Relaxed point defects in In6S7 (P21/m)

Each is one defect in a periodic cell, named by the atoms that it adds and removes. Nearby atoms may have rearranged, and its site needn't be the most stable one. Unless it was free, the lattice is the bulk crystal's, which may come from another functional.

One S vacancy (In36S41), relaxed in r2SCAN:
77
Lattice="-9.1677 3.9061 0.0056 0 11.7183 0 -14.735 7.8122 -17.002" pbc="T T T"
In -20.508 12.694 -16.901
In -17.67 10.549 -16.707
In -17.703 14.83 -16.679
In -17.837 18.529 -16.468
S -22.622 14.777 -16.37
S -22.516 18.534 -16.44
S -22.524 22.315 -16.39
S -19.287 16.581 -15.453
S -19.261 20.494 -15.469
In -14.94 8.819 -15.171
In -14.972 12.71 -15.248
In -14.885 16.627 -15.214
S -16.545 10.796 -14.471
S -16.453 14.658 -14.457
S -16.384 18.561 -14.397
In -19.622 10.835 -13.408
In -19.675 14.509 -13.383
In -19.944 18.543 -13.245
S -13.416 8.805 -13.107
S -13.436 12.697 -13.103
S -13.387 16.597 -13.077
In -14.186 10.754 -11.653
In -14.206 14.647 -11.659
In -14.2 18.556 -11.668
S -18.275 8.846 -11.533
S -18.276 16.545 -11.529
S -18.169 12.693 -11.424
In -16.832 18.553 -10.732
In -16.743 10.722 -10.556
In -16.753 14.666 -10.562
S -12.193 6.849 -10.014
S -12.181 10.734 -10.006
S -12.199 14.645 -10.006
In -10.477 8.787 -9.259
In -10.497 12.696 -9.292
In -10.503 16.601 -9.299
S -15.005 8.794 -8.527
S -15.022 12.687 -8.528
S -8.918 14.651 -8.532
S -15 16.605 -8.541
S -8.939 6.815 -8.433
S -8.933 10.759 -8.428
In -13.46 6.837 -7.677
In -13.464 10.742 -7.668
In -13.476 14.647 -7.671
S -11.756 12.705 -6.957
S -11.745 16.595 -6.952
S -11.755 8.782 -6.945
In -7.163 4.882 -6.37
In -7.198 8.789 -6.37
In -7.183 12.695 -6.396
S -5.743 6.845 -5.483
S -5.764 10.743 -5.5
S -5.736 14.637 -5.494
In -9.725 4.876 -5.299
In -9.758 8.774 -5.262
In -9.735 12.703 -5.295
S -10.552 10.755 -3.862
S -10.48 6.799 -3.8
In -4.063 12.695 -3.754
S -10.456 14.659 -3.811
In -4.045 8.779 -3.725
In -4.211 4.898 -3.626
S -7.555 8.798 -2.564
S -7.486 12.626 -2.599
S -7.274 4.854 -2.361
In -8.817 6.729 -1.812
In -9.016 10.737 -1.775
In -8.786 14.653 -1.827
S -4.591 2.853 -1.508
S -4.641 6.929 -1.511
S -4.614 10.738 -1.475
S -1.406 8.823 -0.583
S -1.325 0.925 -0.54
S -1.587 4.954 -0.543
In -6.1 8.804 -0.463
In -6.08 12.689 -0.465
